Relaxed structures: P63/mmc Ti2AlN(0001) on Im-3m W(110)

8 cells of Ti2AlN(0001) on 9 of W(110), with [1-100] along [1-13]; the film is strained by +3.8% and −0.2% in the plane and −0.9% along its normal. The learned potential PET-MAD placed the film on the substrate, for up to three pairs of terminations. DFT then relaxed up to 6 Å on each side of the interface, with the rest of the substrate held and the rest of the film rigid, and the same atoms of each slab alone.

The interface (16 Al, 16 N, 32 Ti and 54 W atoms), relaxed in r2SCAN+rVV10:
118
Lattice="0.9119 5.1584 0 -11.8545 2.5792 0 0 0 38.4" pbc="T T F"
W -4.558 1.292 6.899
W -1.823 1.292 6.899
W -10.942 3.872 6.899
W -8.206 3.872 6.899
W -5.47 3.872 6.899
W -2.735 3.871 6.899
W 0.001 3.872 6.899
W -9.118 6.451 6.899
W -6.382 6.451 6.899
W 0.001 0.001 9.05
W -9.118 2.58 9.05
W -6.382 2.58 9.05
W -3.646 2.58 9.05
W -0.911 2.58 9.05
W -10.029 5.16 9.05
W -7.294 5.16 9.05
W -4.558 5.16 9.05
W -1.822 5.16 9.05
W -4.559 1.29 11.278
W -1.824 1.29 11.278
W -10.943 3.869 11.278
W -8.207 3.869 11.278
W -5.471 3.869 11.278
W -2.736 3.869 11.278
W 0 3.869 11.278
W -9.119 6.448 11.278
W -6.383 6.448 11.278
W -0.002 0.003 13.512
W -9.114 2.578 13.512
W -6.383 2.581 13.514
W -3.647 2.577 13.514
W -0.915 2.581 13.511
W -10.028 5.159 13.512
W -7.292 5.159 13.513
W -4.56 5.159 13.515
W -1.825 5.157 13.512
W -1.832 1.278 15.75
W -10.941 3.867 15.728
W -8.201 3.884 15.747
W -0.002 3.859 15.738
W -9.116 6.458 15.734
W -4.561 1.287 15.758
W -5.463 3.874 15.758
W -2.746 3.86 15.755
W -6.373 6.46 15.754
W -0.931 2.528 17.946
W -3.654 2.526 17.989
W -9.092 2.643 17.969
W -6.364 2.62 17.982
W -1.84 5.085 17.965
W -10.022 5.198 17.982
W -7.265 5.225 17.968
W -4.554 5.152 17.994
W 0.904 5.157 17.964
Ti -1.656 0.706 20.312
Ti -4.613 1.252 20.307
Ti -7.554 1.774 20.31
Ti -10.505 2.511 20.339
Ti 0.308 2.919 20.33
Ti -2.687 3.582 20.305
Ti -5.627 4.077 20.307
Ti -8.57 4.692 20.326
N -1.344 2.375 21.493
N -4.311 2.972 21.498
N -7.272 3.544 21.486
N -10.241 4.24 21.484
N 0.589 4.611 21.49
N -2.369 5.263 21.496
N -5.336 5.832 21.496
N -8.3 6.451 21.476
Ti -0.016 1.146 22.613
Ti -2.983 1.812 22.616
Ti -5.943 2.407 22.631
Ti -8.911 3.027 22.629
Ti -1.045 4.072 22.609
Ti -4.006 4.691 22.626
Ti -6.971 5.288 22.632
Ti -9.932 5.948 22.623
Al -1.681 0.606 24.843
Al -4.644 1.25 24.843
Al -7.608 1.895 24.843
Al -10.572 2.54 24.843
Al 0.257 2.862 24.843
Al -2.707 3.507 24.843
Al -5.67 4.152 24.843
Al -8.634 4.797 24.843
Ti -0.035 1.141 27.034
Ti -2.999 1.786 27.034
Ti -5.963 2.43 27.034
Ti -8.926 3.075 27.034
Ti -1.061 4.042 27.034
Ti -4.025 4.687 27.034
Ti -6.988 5.332 27.034
Ti -9.952 5.977 27.034
N -1.362 2.324 28.172
N -4.325 2.968 28.172
N -7.289 3.613 28.172
N -10.252 4.258 28.172
N 0.576 4.58 28.172
N -2.388 5.225 28.172
N -5.351 5.87 28.172
N -8.315 6.515 28.172
Ti -1.662 0.602 29.326
Ti -4.625 1.247 29.326
Ti -7.589 1.892 29.326
Ti -10.553 2.537 29.326
Ti 0.276 2.859 29.326
Ti -2.688 3.504 29.326
Ti -5.651 4.149 29.326
Ti -8.615 4.793 29.326
Al -0.003 1.132 31.541
Al -2.966 1.777 31.541
Al -5.93 2.422 31.541
Al -8.894 3.067 31.541
Al -1.029 4.034 31.541
Al -3.992 4.679 31.541
Al -6.956 5.324 31.541
Al -9.92 5.968 31.541

The strained slab of P63/mmc Ti2AlN(0001) alone (16 Al, 16 N and 32 Ti atoms), relaxed in r2SCAN+rVV10:
64
Lattice="0.9119 5.1584 0 -11.8545 2.5792 0 0 0 25.6" pbc="T T F"
Ti -1.631 0.59 7.202
Ti -4.595 1.235 7.202
Ti -7.559 1.879 7.202
Ti -10.522 2.524 7.202
Ti 0.306 2.847 7.202
Ti -2.657 3.491 7.202
Ti -5.621 4.136 7.202
Ti -8.585 4.781 7.202
N -1.329 2.306 8.306
N -4.293 2.951 8.306
N -7.257 3.596 8.306
N -10.22 4.24 8.306
N 0.608 4.563 8.306
N -2.355 5.208 8.306
N -5.319 5.852 8.306
N -8.283 6.497 8.306
Ti 0.001 1.121 9.455
Ti -2.963 1.766 9.455
Ti -5.926 2.411 9.455
Ti -8.89 3.056 9.455
Ti -1.025 4.023 9.455
Ti -3.988 4.668 9.455
Ti -6.952 5.313 9.455
Ti -9.916 5.957 9.455
Al -1.657 0.594 11.682
Al -4.62 1.239 11.682
Al -7.584 1.883 11.682
Al -10.548 2.528 11.682
Al 0.281 2.851 11.682
Al -2.683 3.495 11.682
Al -5.646 4.14 11.682
Al -8.61 4.785 11.682
Ti -0.012 1.129 13.873
Ti -2.975 1.774 13.873
Ti -5.939 2.418 13.873
Ti -8.902 3.063 13.873
Ti -1.037 4.03 13.873
Ti -4.001 4.675 13.873
Ti -6.965 5.32 13.873
Ti -9.928 5.965 13.873
N -1.338 2.312 15.012
N -4.301 2.956 15.012
N -7.265 3.601 15.012
N -10.229 4.246 15.012
N 0.6 4.568 15.012
N -2.364 5.213 15.012
N -5.327 5.858 15.012
N -8.291 6.503 15.012
Ti -1.638 0.59 16.165
Ti -4.602 1.235 16.165
Ti -7.565 1.88 16.165
Ti -10.529 2.525 16.165
Ti 0.3 2.847 16.165
Ti -2.664 3.492 16.165
Ti -5.627 4.137 16.165
Ti -8.591 4.781 16.165
Al 0.021 1.121 18.38
Al -2.943 1.765 18.38
Al -5.906 2.41 18.38
Al -8.87 3.055 18.38
Al -1.005 4.022 18.38
Al -3.969 4.667 18.38
Al -6.932 5.312 18.38
Al -9.896 5.957 18.38
